Relaxed point defects in Ti3Ge (P-62m)

Each is one defect in a periodic cell, named by the atoms that it adds and removes. Nearby atoms may have rearranged, and its site needn't be the most stable one. Unless it was free, the lattice is the bulk crystal's, which may come from another functional.

One interstitial He atom (Ge4HeTi12), relaxed in r2SCAN with the lattice free:
17
Lattice="0 0 6.4646 6.9675 0.0189 0 -3.4674 6.075 0" pbc="T T T"
Ti 1.573 0.069 0.061
Ti -0.819 1.545 0.175
Ti 2.647 4.674 0.15
Ti 4.022 0.086 1.616
Ti 1.44 2.62 1.616
Ti 4.903 3.601 1.616
Ti -0.819 1.545 3.058
Ti 2.647 4.674 3.082
Ti 1.573 0.069 3.172
Ge -0.038 4.135 3.244
Ge 3.465 2.08 3.275
Ti 3.959 0.024 4.848
He 5.744 0.627 4.848
Ti 1.4 2.596 4.848
Ti -2.117 3.726 4.848
Ge 3.465 2.08 6.422
Ge -0.038 4.135 6.452
